Relaxed surfaces of RbCdCuTe2 (Pnma)

Miller indices refer to the conventional cell with roughly a = 10.6 Å, b = 4.5 Å, c = 11.7 Å. A slab's termination, or an adsorbate's site, needn't be the most stable one. Unless it was free, the lattice is the bulk crystal's, which may come from another functional.

A (100) slab (4 Cd, 4 Cu, 4 Rb and 8 Te atoms), relaxed in r2SCAN+rVV10:
20
Lattice="4.5441 0 0 0 11.9573 0 0 0 26.3967" pbc="T T F"
Rb 1.136 7.699 8.31
Te 1.136 11.444 8.456
Cd 3.408 10.585 9.889
Te 1.136 4.298 10.033
Cu 3.408 5.472 10.399
Cd 1.136 1.469 10.607
Te 3.408 7.934 11.056
Cu 1.136 6.466 11.602
Te 3.408 0.529 12.135
Rb 3.408 3.888 13.246
Rb 1.136 9.867 13.15
Te 1.136 6.508 14.261
Cu 3.408 0.487 14.794
Te 1.136 1.955 15.341
Cd 3.408 7.448 15.789
Cu 1.136 11.45 15.997
Te 3.408 10.277 16.364
Cd 1.136 4.606 16.507
Te 3.408 5.466 17.94
Rb 3.408 1.72 18.087

A (210) slab (16 Cd, 16 Cu, 16 Rb and 32 Te atoms), relaxed in r2SCAN+rVV10:
80
Lattice="11.9573 0 0 0 14.0307 0 0 0 29.0317" pbc="T T F"
Rb 2.05 2.661 8.315
Rb 3.929 9.676 8.315
Te 4.152 5.86 8.439
Te 1.827 12.876 8.439
Cd 1.564 6.711 8.703
Cd 4.415 13.726 8.703
Cu 11.756 0.136 8.874
Te 5.581 2.177 8.864
Cu 6.18 7.151 8.874
Te 0.397 9.192 8.864
Te 11.57 4.875 9.465
Te 6.366 11.891 9.465
Rb 8.123 4.407 9.998
Rb 9.813 11.422 9.998
Te 10.009 1.267 10.082
Te 7.927 8.282 10.082
Cd 7.352 0.365 10.335
Cd 10.584 7.381 10.335
Cu 4.789 6.796 10.813
Cu 1.19 13.812 10.813
Cd 4.551 2.53 11.491
Cu 11.519 3.015 11.456
Cd 1.428 9.545 11.491
Cu 6.416 10.031 11.456
Te 1.879 1.867 12.084
Rb 1.988 5.505 12.122
Te 4.1 8.883 12.084
Rb 3.991 12.52 12.122
Te 5.519 4.995 12.512
Te 0.46 12.01 12.512
Te 6.425 0.854 13.051
Te 11.511 7.869 13.051
Te 10.188 4.085 13.435
Te 7.748 11.1 13.435
Rb 9.858 0.233 13.607
Rb 8.078 7.248 13.607
Cd 7.521 3.309 13.925
Cd 10.415 10.324 13.925
Cu 0.51 2.883 14.105
Cu 5.469 9.898 14.105
Cu 11.448 5.947 14.927
Cu 6.488 12.963 14.927
Cd 4.436 5.521 15.107
Cd 1.543 12.536 15.107
Rb 3.879 1.582 15.425
Rb 2.099 8.597 15.425
Te 1.77 4.745 15.597
Te 4.209 11.761 15.597
Te 0.446 0.961 15.98
Te 5.533 7.976 15.98
Te 6.438 3.836 16.519
Te 11.498 10.851 16.519
Rb 9.97 3.326 16.91
Te 10.079 6.963 16.948
Rb 7.966 10.341 16.91
Te 7.857 13.978 16.948
Cd 7.407 6.3 17.541
Cd 10.529 13.315 17.541
Cu 0.438 5.815 17.576
Cu 5.541 12.83 17.576
Cu 7.169 2.034 18.218
Cu 10.767 9.049 18.218
Cd 1.373 1.449 18.696
Cd 4.606 8.465 18.696
Te 4.03 0.548 18.95
Te 1.949 7.563 18.95
Rb 3.834 4.423 19.034
Rb 2.144 11.439 19.034
Te 0.387 3.955 19.567
Te 5.592 10.97 19.567
Cu 5.777 1.679 20.158
Te 6.376 6.654 20.168
Cu 0.202 8.695 20.158
Te 11.56 13.669 20.168
Cd 10.393 2.12 20.329
Cd 7.543 9.135 20.329
Te 7.805 2.97 20.593
Te 10.131 9.985 20.593
Rb 9.907 6.17 20.717
Rb 8.029 13.185 20.717

A (001) slab (4 Cd, 4 Cu, 4 Rb and 8 Te atoms), relaxed in r2SCAN+rVV10:
20
Lattice="4.5441 0 0 0 10.6895 0 0 0 27.1028" pbc="T T F"
Te 1.136 3.816 7.77
Cu 1.136 1.468 8.803
Cd 3.408 4.329 9.211
Te 3.408 0.355 9.364
Rb 1.136 7.984 9.515
Rb 1.136 2.806 11.655
Te 3.408 5.7 11.686
Cd 3.408 10.329 12.046
Cu 1.136 6.142 12.998
Te 1.136 8.886 13.008
Te 3.408 1.803 14.095
Cu 3.408 4.547 14.105
Cd 1.136 0.36 15.057
Te 1.136 4.989 15.417
Rb 3.408 7.884 15.448
Rb 3.408 2.706 17.588
Te 1.136 10.334 17.738
Cd 1.136 6.36 17.892
Cu 3.408 9.222 18.3
Te 3.408 6.874 19.333

A (010) slab (12 Cd, 12 Cu, 12 Rb and 24 Te atoms), relaxed in r2SCAN+rVV10:
60
Lattice="10.6895 0 0 0 11.9573 0 0 0 27.2603" pbc="T T F"
Te 1.661 6.418 7.701
Te 7.005 11.518 7.701
Rb 7.713 7.928 7.762
Rb 2.368 10.008 7.762
Te 0.401 1.663 7.959
Te 5.746 4.315 7.959
Cd 5.178 1.657 8.215
Cd 10.522 4.322 8.215
Cu 4.067 6.121 8.502
Cu 9.411 11.815 8.502
Cd 0.548 7.349 10.112
Cd 5.893 10.587 10.112
Te 3.532 0.394 10.168
Te 8.877 5.584 10.168
Te 4.886 7.915 10.169
Te 10.231 10.021 10.169
Cu 0.511 0.554 10.333
Rb 8.028 2.237 10.276
Rb 2.684 3.742 10.276
Cu 5.855 5.424 10.333
Cu 4.515 6.492 12.361
Rb 7.914 8.105 12.444
Rb 2.569 9.831 12.444
Cu 9.859 11.444 12.361
Cd 4.853 1.453 12.484
Cd 10.198 4.526 12.484
Te 1.817 6.375 12.479
Te 7.162 11.561 12.479
Te 0.386 1.831 12.599
Te 5.731 4.147 12.599
Te 4.959 7.81 14.662
Te 10.303 10.126 14.662
Te 3.528 0.397 14.782
Rb 8.12 2.126 14.816
Rb 2.776 3.852 14.816
Te 8.873 5.582 14.782
Cd 0.492 7.431 14.776
Cd 5.837 10.505 14.776
Cu 0.83 0.514 14.899
Cu 6.175 5.465 14.899
Cu 4.834 6.533 16.927
Cu 10.179 11.403 16.927
Rb 8.006 8.215 16.984
Rb 2.661 9.721 16.984
Cd 4.796 1.37 17.148
Te 0.459 1.936 17.091
Te 5.803 4.042 17.091
Cd 10.141 4.608 17.148
Te 1.812 6.373 17.092
Te 7.157 11.563 17.092
Cu 1.278 0.142 18.758
Cu 6.623 5.836 18.758
Cd 0.167 7.635 19.046
Cd 5.512 10.301 19.046
Te 4.944 7.642 19.302
Te 10.289 10.294 19.302
Rb 8.321 1.95 19.499
Rb 2.977 4.029 19.499
Te 3.684 0.439 19.56
Te 9.029 5.54 19.56
